Relaxed surfaces of GdInBr6 (C2)

Miller indices refer to the conventional cell with roughly a = 7.1 Å, b = 12.3 Å, c = 7.1 Å, beta = 110.2°. A slab's termination, or an adsorbate's site, needn't be the most stable one. Unless it was free, the lattice is the bulk crystal's, which may come from another functional.

A (001) slab (12 Br, 2 Gd and 2 In atoms, net moment 14 μB), relaxed in r2SCAN+rVV10:
16
Lattice="6.9257 0 0 -3.4616 5.9985 0 0 0 24.9243" pbc="T T F"
Br 4.617 0.129 7.687
Br 1.294 1.947 7.698
Br 4.532 3.903 7.702
In 3.481 1.988 9.274
Gd -3.448 5.992 9.292
Br 2.374 0.1 10.839
Br 5.658 1.954 10.876
Br 2.409 3.892 10.862
Br -0.003 4.143 14.048
Br 3.422 1.916 14.085
Br -3.306 5.988 14.063
In 2.34 0.013 15.65
Gd 2.335 4.013 15.632
Br 1.283 1.928 17.226
Br -2.254 4.145 17.223
Br 1.057 5.957 17.237

A (11-2) slab (24 Br, 4 Gd and 4 In atoms, net moment 28 μB), relaxed in r2SCAN+rVV10 with the first 12 atoms held:
32
Lattice="6.9257 0 0 -1.139 11.8582 0 0 0 28.6457" pbc="T T F"
In 2.341 3.401 12.219
Br 1.265 5.858 12.53
Br 5.741 10.973 13.093
Gd 5.793 1.716 13.285
Br 4.517 4.219 13.596
Br 2.472 9.328 14.105
Br 1.226 2.636 14.54
Br 5.79 7.76 15.069
In 4.664 10.19 15.426
Br 4.726 0.789 15.738
Br 2.277 5.904 16.301
Gd 1.19 8.505 16.492
Br 3.705 7.683 7.79
Br 0.114 6.459 8.405
Br 5.386 10.972 8.654
In 5.803 8.622 9.284
Br 3.377 4.198 9.855
Gd 2.376 6.828 10.097
Br 1.162 9.291 10.616
Br 0.158 2.527 10.901
Br 4.714 7.696 11.469
Br 3.481 0.987 11.838
Br -0.1 10.999 16.812
Br 5.901 4.345 17.093
Br 3.536 9.435 17.747
Br 2.099 2.62 18.232
In 1.135 5.103 18.616
Br 0.147 7.569 18.957
Gd 4.645 3.238 19.289
Br 5.176 0.752 19.92
Br 3.284 5.625 20.109
Br -0.168 4.317 20.837

A (111) slab (18 Br, 3 Gd and 3 In atoms, net moment 21 μB), relaxed in r2SCAN+rVV10 with the first 10 atoms held:
24
Lattice="6.9257 0 0 2.32 10.1889 0 0 0 26.4842" pbc="T T F"
Br 6.929 9.093 11.328
Br 2.194 4.171 11.423
In 6.944 3.139 12.649
Br 5.829 5.583 12.608
Br 1.096 0.678 12.676
Br 4.752 2.175 13.897
Gd 3.47 4.699 13.889
Br 2.404 7.321 13.959
Br 1.145 3.6 15.061
Br 5.656 8.867 15.156
Br 7.941 9.68 7.717
Br 6.121 6.355 7.945
Br 2.276 0.641 8.512
In 5.817 8.55 9.024
Gd 0.011 0.022 10.125
Br 5.898 2.649 10.211
Br 3.557 7.706 10.316
Br 0.148 0.098 16.42
Br 4.506 5.36 16.447
In 3.463 7.809 16.431
Gd 6.885 9.544 17.505
Br 8.246 7.024 17.813
Br 4.034 1.834 18.192
Br 4.728 8.282 18.807
